Relaxed structures: P6/mmm NdGa2(10-12) on I4/m Hf5Te4(110)

4 cells of NdGa2(10-12) on 5 of Hf5Te4(110), with [4-2-2-3] along [1-13]; the film is strained by −0.4% and −0.7% in the plane and +0.6% along its normal. The learned potential PET-MAD placed the film on the substrate, for up to three pairs of terminations. DFT then relaxed up to 6 Å on each side of the interface, with the rest of the substrate held and the rest of the film rigid, and the same atoms of each slab alone.

The interface (56 Ga, 50 Hf, 28 Nd and 40 Te atoms), relaxed in r2SCAN+rVV10:
174
Lattice="5.6602 7.5406 0 -13.2071 7.5406 0 0 0 40.32" pbc="T T F"
Te -9.435 5.839 6.762
Te -5.662 5.839 6.762
Te -1.888 5.839 6.762
Te 1.885 5.839 6.762
Te -7.548 13.38 6.762
Hf -11.324 7.97 7.18
Hf -7.551 7.97 7.18
Hf -3.777 7.97 7.18
Hf -0.004 7.97 7.18
Hf 3.77 7.97 7.18
Te -3.774 2.562 7.481
Te -0.001 2.562 7.481
Te -9.434 10.103 7.481
Te -5.661 10.103 7.481
Te -1.887 10.103 7.481
Hf -7.547 5.094 8.864
Hf -3.773 5.094 8.864
Hf 0 5.094 8.864
Hf 3.773 5.094 8.864
Hf -5.66 12.634 8.864
Hf -9.438 7.534 9.373
Hf -5.664 7.534 9.373
Hf -1.891 7.534 9.373
Hf 1.883 7.534 9.373
Hf 5.656 7.534 9.373
Hf -1.887 2.426 9.732
Hf -11.32 9.966 9.732
Hf -7.547 9.966 9.732
Hf -3.773 9.966 9.732
Hf 0 9.966 9.732
Te -5.66 5.004 11.084
Te -1.887 5.004 11.084
Te 1.887 5.004 11.084
Te -7.547 12.544 11.084
Te -3.773 12.544 11.084
Hf -11.32 7.104 11.751
Hf -7.547 7.104 11.751
Hf -3.773 7.104 11.751
Hf 0 7.104 11.751
Hf 3.773 7.104 11.751
Te 0 1.761 11.86
Te -9.434 9.302 11.86
Te -5.66 9.302 11.86
Te -1.887 9.302 11.86
Te 1.887 9.302 11.86
Te -7.547 5.779 14.327
Te -3.773 5.779 14.327
Te 0 5.779 14.327
Te 3.773 5.779 14.327
Te -5.66 13.32 14.327
Hf 0 0.436 14.436
Hf -9.434 7.977 14.436
Hf -5.66 7.977 14.436
Hf -1.887 7.977 14.436
Hf 1.887 7.977 14.436
Te -3.794 10.085 15.044
Te -1.889 2.547 15.063
Te 1.865 2.515 15.091
Te -7.497 10.096 15.116
Te -0.014 10.059 15.151
Hf -5.608 5.076 16.432
Hf 1.928 5.062 16.355
Hf -1.947 5.121 16.452
Hf -7.466 12.682 16.519
Hf -3.894 12.662 16.462
Hf 0.156 7.532 16.803
Hf -11.36 7.55 16.881
Hf -7.445 7.552 16.856
Hf -3.913 7.561 16.881
Hf 3.747 7.553 16.919
Hf -9.414 9.994 17.247
Hf -0.07 2.426 17.298
Hf -3.689 2.527 17.312
Hf -2.035 9.906 17.294
Hf -5.559 10.126 17.368
Te -7.58 4.903 18.509
Te 0.069 5.016 18.501
Te 3.704 4.976 18.595
Te -3.815 5.052 18.743
Hf -1.793 7.072 18.869
Te -5.654 12.777 18.959
Hf -9.149 7.231 19.15
Te 0.021 9.31 19.246
Te -11.323 9.305 19.31
Hf 5.344 7.157 19.398
Te -7.468 9.509 19.35
Hf -5.96 6.971 19.509
Hf 1.893 7.096 19.513
Te -1.937 1.933 19.641
Te -3.873 8.963 19.694
Nd -3.307 11.656 21.28
Nd 0.411 3.897 21.359
Nd -1.364 7.913 21.641
Ga 3.498 5.578 21.687
Nd -11.053 7.533 21.7
Ga -5.973 5.58 21.993
Ga -8.109 6.872 22.07
Ga -7.928 9.323 22.07
Ga 1.545 9.26 22.14
Ga 1.412 6.779 22.361
Ga -9.941 10.718 22.493
Ga -0.474 10.717 22.51
Nd 4.22 8.266 23.001
Nd -3.334 4.531 23.092
Nd -5.198 8.287 23.122
Nd -7.165 12.089 23.129
Ga -0.48 5.886 23.744
Ga 1.413 2.177 23.784
Ga -2.33 9.768 23.849
Ga -9.811 5.928 23.855
Ga -4.358 11.078 24.186
Ga -0.546 3.533 24.313
Ga -2.405 7.334 24.367
Ga -11.797 7.343 24.521
Nd -7.075 5.032 24.961
Nd 2.343 5.006 24.967
Nd 0.451 8.746 25.026
Nd -8.977 8.792 24.981
Ga -2.381 2.632 25.596
Ga -4.26 6.418 25.631
Ga -6.112 10.207 25.64
Ga -8.073 13.948 25.59
Ga -4.252 4.055 26.193
Ga -6.147 7.842 26.186
Ga 3.312 7.843 26.25
Ga -8.02 11.606 26.214
Nd 0.477 1.71 26.817
Nd -1.409 5.481 26.817
Nd -3.296 9.251 26.817
Nd -5.183 13.021 26.817
Ga -8.006 6.898 27.438
Ga 1.428 6.898 27.438
Ga -9.893 10.668 27.438
Ga -0.459 10.668 27.438
Ga 1.434 4.545 28.059
Ga -9.886 8.315 28.059
Ga -0.452 8.315 28.059
Ga -2.339 12.085 28.059
Nd -3.209 2.222 28.725
Nd -5.095 5.992 28.725
Nd 4.338 5.992 28.725
Nd -6.982 9.762 28.725
Ga -0.434 3.606 29.394
Ga -11.755 7.377 29.394
Ga -2.321 7.377 29.394
Ga -4.208 11.147 29.394
Ga -0.325 1.303 30.268
Ga -2.212 5.073 30.268
Ga -4.099 8.843 30.268
Ga -5.986 12.614 30.268
Nd -8.843 6.474 30.546
Nd 0.591 6.474 30.546
Nd -10.73 10.244 30.546
Nd -1.296 10.244 30.546
Ga -4.249 4.053 31.168
Ga -6.136 7.823 31.168
Ga 3.298 7.823 31.168
Ga -8.023 11.594 31.168
Ga -6.157 5.455 31.813
Ga 3.277 5.455 31.813
Ga -8.043 9.226 31.813
Ga 1.39 9.226 31.813
Nd -1.49 3.074 32.648
Nd -3.377 6.844 32.648
Nd -5.263 10.614 32.648
Nd -7.15 14.385 32.648
Ga 1.266 4.45 32.838
Ga -10.054 8.22 32.838
Ga -0.62 8.22 32.838
Ga -2.507 11.991 32.838
Ga 1.18 2.049 33.388
Ga -10.141 5.819 33.388
Ga -0.707 5.819 33.388
Ga -2.594 9.589 33.388

The strained slab of P6/mmm NdGa2(10-12) alone (56 Ga and 28 Nd atoms), relaxed in r2SCAN+rVV10:
84
Lattice="5.6602 7.5406 0 -13.2071 7.5406 0 0 0 25.6" pbc="T T F"
Nd 0.495 4.086 6.936
Nd -10.827 7.856 6.936
Nd -1.393 7.856 6.936
Nd -3.279 11.627 6.936
Ga -5.94 5.582 7.495
Ga 3.493 5.582 7.495
Ga -7.826 9.353 7.495
Ga 1.608 9.353 7.495
Ga -8.037 6.893 7.689
Ga 1.397 6.894 7.69
Ga -9.923 10.663 7.69
Ga -0.489 10.663 7.69
Nd -3.337 4.532 8.59
Nd -5.223 8.301 8.59
Nd 4.211 8.301 8.589
Nd -7.111 12.072 8.59
Ga 1.418 2.189 9.144
Ga -9.902 5.959 9.144
Ga -0.469 5.959 9.144
Ga -2.356 9.73 9.144
Ga -0.491 3.594 9.8
Ga -11.812 7.364 9.8
Ga -2.378 7.364 9.8
Ga -4.265 11.134 9.8
Nd -7.105 5.008 10.444
Nd 2.329 5.008 10.444
Nd -8.992 8.778 10.444
Nd 0.441 8.778 10.444
Ga -2.396 2.649 10.997
Ga -4.283 6.42 10.998
Ga -6.169 10.19 10.998
Ga -8.056 13.96 10.998
Ga -4.216 4.095 11.685
Ga -6.103 7.866 11.685
Ga 3.33 7.866 11.685
Ga -7.99 11.636 11.685
Nd 0.492 1.736 12.262
Nd -1.395 5.507 12.262
Nd -3.282 9.277 12.262
Nd -5.168 13.047 12.262
Ga -7.992 6.924 12.883
Ga 1.442 6.924 12.883
Ga -9.879 10.694 12.883
Ga -0.445 10.694 12.883
Ga -7.985 4.571 13.504
Ga 1.449 4.571 13.504
Ga -9.872 8.341 13.504
Ga -0.438 8.341 13.504
Nd -3.194 2.248 14.171
Nd -5.081 6.018 14.171
Nd 4.353 6.018 14.171
Nd -6.968 9.788 14.171
Ga -0.42 3.632 14.839
Ga -11.74 7.403 14.839
Ga -2.307 7.403 14.839
Ga -4.193 11.173 14.839
Ga -0.311 1.329 15.714
Ga -2.198 5.099 15.714
Ga -4.085 8.87 15.714
Ga -5.971 12.64 15.714
Nd -8.829 6.5 15.991
Nd 0.605 6.5 15.991
Nd -10.715 10.27 15.991
Nd -1.282 10.27 15.991
Ga -4.235 4.079 16.613
Ga -6.122 7.85 16.613
Ga 3.312 7.85 16.613
Ga -8.008 11.62 16.613
Ga -6.142 5.482 17.258
Ga 3.291 5.482 17.258
Ga -8.029 9.252 17.258
Ga 1.405 9.252 17.258
Nd -1.476 3.1 18.094
Nd -3.363 6.87 18.094
Nd -5.249 10.641 18.094
Nd -7.136 14.411 18.094
Ga 1.281 4.476 18.283
Ga -10.04 8.246 18.283
Ga -0.606 8.246 18.283
Ga -2.493 12.017 18.283
Ga 1.194 2.075 18.834
Ga -10.126 5.845 18.834
Ga -0.693 5.845 18.834
Ga -2.579 9.615 18.834

The interface (56 Ga, 50 Hf, 28 Nd and 40 Te atoms), relaxed in r2SCAN+rVV10:
174
Lattice="5.6602 7.5406 0 -13.2071 7.5406 0 0 0 40.32" pbc="T T F"
Te -9.435 5.839 6.754
Te -5.662 5.839 6.754
Te -1.888 5.839 6.754
Te 1.885 5.839 6.754
Te -7.548 13.38 6.754
Hf -11.324 7.97 7.172
Hf -7.551 7.97 7.172
Hf -3.777 7.97 7.172
Hf -0.004 7.97 7.172
Hf 3.77 7.97 7.172
Te -3.774 2.562 7.473
Te -0.001 2.562 7.473
Te -9.434 10.103 7.473
Te -5.661 10.103 7.473
Te -1.887 10.103 7.473
Hf -7.547 5.094 8.857
Hf -3.773 5.094 8.857
Hf 0 5.094 8.857
Hf 3.773 5.094 8.857
Hf -5.66 12.634 8.857
Hf -9.438 7.534 9.365
Hf -5.664 7.534 9.365
Hf -1.891 7.534 9.365
Hf 1.883 7.534 9.365
Hf 5.656 7.534 9.365
Hf -1.887 2.426 9.724
Hf -11.32 9.966 9.724
Hf -7.547 9.966 9.724
Hf -3.773 9.966 9.724
Hf 0 9.966 9.724
Te -5.66 5.004 11.077
Te -1.887 5.004 11.077
Te 1.887 5.004 11.077
Te -7.547 12.544 11.077
Te -3.773 12.544 11.077
Hf -11.32 7.104 11.743
Hf -7.547 7.104 11.743
Hf -3.773 7.104 11.743
Hf 0 7.104 11.743
Hf 3.773 7.104 11.743
Te 0 1.761 11.852
Te -9.434 9.302 11.852
Te -5.66 9.302 11.852
Te -1.887 9.302 11.852
Te 1.887 9.302 11.852
Te -7.547 5.779 14.319
Te -3.773 5.779 14.319
Te 0 5.779 14.319
Te 3.773 5.779 14.319
Te -5.66 13.32 14.319
Hf 0 0.436 14.428
Hf -9.434 7.977 14.428
Hf -5.66 7.977 14.428
Hf -1.887 7.977 14.428
Hf 1.887 7.977 14.428
Te -1.857 2.533 15.041
Te -3.791 10.078 14.976
Te 1.886 2.546 15.064
Te -7.528 10.076 15.141
Te -0.001 10.095 15.124
Hf -1.916 5.097 16.435
Hf 1.889 5.104 16.432
Hf -3.871 12.61 16.389
Hf -7.481 12.663 16.436
Hf -5.599 5.16 16.472
Hf -7.604 7.547 16.841
Hf -0.064 7.528 16.84
Hf -11.33 7.548 16.876
Hf -3.716 7.531 16.88
Hf 3.823 7.544 16.877
Hf -3.67 2.515 17.231
Hf -2.046 10.008 17.22
Hf 0.016 2.439 17.273
Hf -9.498 10.026 17.285
Hf -5.523 10.017 17.287
Te -7.625 4.972 18.525
Te -0.003 4.966 18.609
Te 3.789 5.049 18.614
Te -5.65 12.587 18.742
Te -3.686 5.066 18.78
Hf -5.763 7.058 19.114
Te -0.053 9.464 19.106
Hf 1.748 7.175 19.194
Hf -9.344 7.143 19.329
Te -7.466 9.404 19.32
Te -1.895 1.774 19.408
Hf -7.538 14.652 19.379
Te -3.735 9.111 19.549
Te -11.342 9.291 19.453
Hf -1.606 7.06 19.632
Ga -6.982 5.787 21.3
Ga 2.584 5.774 21.424
Ga -8.934 9.43 21.632
Ga 0.47 7.08 21.734
Ga 0.77 9.561 21.655
Ga 2.324 3.376 21.904
Ga -8.962 7.039 22.026
Nd -4.267 4.856 22.168
Ga -1.283 10.942 22.168
Nd -6.119 8.519 22.302
Nd 3.317 8.445 22.425
Nd -8.043 12.21 22.365
Ga -1.584 6.094 22.551
Ga -5.263 13.636 23.003
Ga 0.455 2.404 23.145
Ga -3.314 9.922 23.142
Ga -12.826 7.516 23.294
Ga -1.483 3.823 23.562
Ga -5.26 11.293 23.573
Ga -3.321 7.534 23.658
Nd -8.16 5.195 24.249
Nd 1.283 5.2 24.215
Nd -0.589 8.825 24.245
Nd -10.024 8.915 24.309
Ga -3.362 2.826 24.772
Ga -5.258 6.588 24.788
Ga 4.235 6.601 24.809
Ga -7.144 10.348 24.811
Ga -5.311 4.197 25.277
Ga 2.314 8.008 25.444
Ga -9.047 11.774 25.385
Ga -7.119 8.013 25.47
Nd -2.455 5.629 26.02
Nd -0.576 1.874 26.072
Nd -4.354 9.393 26.108
Nd -6.24 13.179 26.071
Ga 2.288 3.294 26.639
Ga -9.032 7.064 26.639
Ga 0.401 7.064 26.639
Ga -1.486 10.834 26.639
Ga 0.408 4.711 27.26
Ga -10.912 8.481 27.26
Ga -1.479 8.481 27.26
Ga -3.365 12.251 27.26
Nd -6.189 6.128 27.881
Nd 3.245 6.128 27.881
Nd -8.075 9.898 27.881
Nd 1.358 9.898 27.881
Ga -1.445 3.783 28.568
Ga -12.765 7.553 28.568
Ga -3.332 7.553 28.568
Ga -5.218 11.324 28.568
Ga -1.417 1.44 29.241
Ga -3.304 5.21 29.241
Ga -5.19 8.98 29.241
Ga -7.077 12.751 29.241
Nd 1.42 2.854 29.774
Nd -9.9 6.624 29.774
Nd -0.467 6.624 29.774
Nd -2.353 10.394 29.774
Ga -5.185 4.27 30.489
Ga -7.072 8.04 30.489
Ga 2.362 8.04 30.489
Ga -8.959 11.81 30.489
Ga -7.09 5.674 31.17
Ga 2.344 5.674 31.17
Ga -8.977 9.444 31.17
Ga 0.457 9.444 31.17
Nd -2.342 3.329 31.732
Nd -4.229 7.1 31.732
Nd 5.205 7.1 31.732
Nd -6.116 10.87 31.732
Ga 0.492 4.745 32.624
Ga -10.829 8.515 32.624
Ga -1.395 8.515 32.624
Ga -3.282 12.285 32.624
Ga 0.28 2.28 32.839
Ga -1.606 6.05 32.839
Ga -3.493 9.821 32.839
Ga -5.38 13.591 32.839
Nd -6.145 3.79 33.397
Nd -8.032 7.56 33.397
Nd 1.402 7.56 33.397
Nd -9.918 11.331 33.397

The strained slab of P6/mmm NdGa2(10-12) alone (56 Ga and 28 Nd atoms), relaxed in r2SCAN+rVV10:
84
Lattice="5.6602 7.5406 0 -13.2071 7.5406 0 0 0 25.6" pbc="T T F"
Ga -6.775 5.812 6.872
Ga 2.659 5.812 6.872
Ga -8.662 9.582 6.872
Ga 0.772 9.582 6.872
Ga 2.53 3.397 7.439
Ga -8.79 7.167 7.439
Ga 0.643 7.167 7.439
Ga -1.243 10.937 7.439
Nd -4.181 4.759 7.735
Nd -6.068 8.529 7.735
Nd 3.366 8.529 7.735
Nd -7.955 12.3 7.735
Ga 0.496 2.372 8.414
Ga -1.391 6.142 8.414
Ga -3.278 9.912 8.414
Ga -5.164 13.683 8.414
Ga -1.403 3.79 9.089
Ga -12.723 7.561 9.089
Ga -3.29 7.561 9.089
Ga -5.176 11.331 9.089
Nd -8.106 5.146 9.677
Nd 1.328 5.146 9.677
Nd -9.992 8.917 9.677
Nd -0.559 8.917 9.677
Ga -3.386 2.795 10.111
Ga -5.272 6.565 10.111
Ga 4.161 6.565 10.111
Ga -7.159 10.336 10.111
Ga -5.156 4.269 10.964
Ga -7.043 8.039 10.964
Ga 2.391 8.039 10.964
Ga -8.93 11.809 10.964
Nd -0.519 1.874 11.502
Nd -2.406 5.644 11.502
Nd -4.293 9.414 11.502
Nd -6.18 13.185 11.502
Ga 2.331 3.302 12.078
Ga -8.99 7.072 12.078
Ga 0.444 7.072 12.078
Ga -1.443 10.843 12.078
Ga 0.451 4.719 12.699
Ga -10.87 8.489 12.699
Ga -1.436 8.489 12.699
Ga -3.323 12.26 12.699
Nd -6.146 6.136 13.32
Nd 3.288 6.136 13.32
Nd -8.033 9.907 13.32
Nd 1.401 9.907 13.32
Ga -1.402 3.791 14.007
Ga -12.723 7.562 14.007
Ga -3.289 7.562 14.007
Ga -5.176 11.332 14.007
Ga -1.374 1.448 14.681
Ga -3.261 5.219 14.681
Ga -5.148 8.989 14.681
Ga -7.034 12.759 14.681
Nd 1.463 2.862 15.214
Nd -9.857 6.632 15.214
Nd -0.424 6.632 15.214
Nd -2.311 10.402 15.214
Ga -5.143 4.278 15.928
Ga -7.029 8.049 15.928
Ga 2.404 8.049 15.928
Ga -8.916 11.819 15.928
Ga -7.047 5.682 16.61
Ga 2.387 5.682 16.61
Ga -8.934 9.453 16.61
Ga 0.5 9.453 16.61
Nd -2.3 3.338 17.171
Nd -4.186 7.108 17.171
Nd 5.247 7.108 17.171
Nd -6.073 10.878 17.171
Ga 0.535 4.753 18.063
Ga -10.786 8.523 18.063
Ga -1.352 8.523 18.063
Ga -3.239 12.294 18.063
Ga 0.323 2.288 18.279
Ga -1.563 6.059 18.279
Ga -3.45 9.829 18.279
Ga -5.337 13.599 18.279
Nd -6.102 3.798 18.836
Nd -7.989 7.569 18.836
Nd 1.445 7.569 18.836
Nd -9.876 11.339 18.836
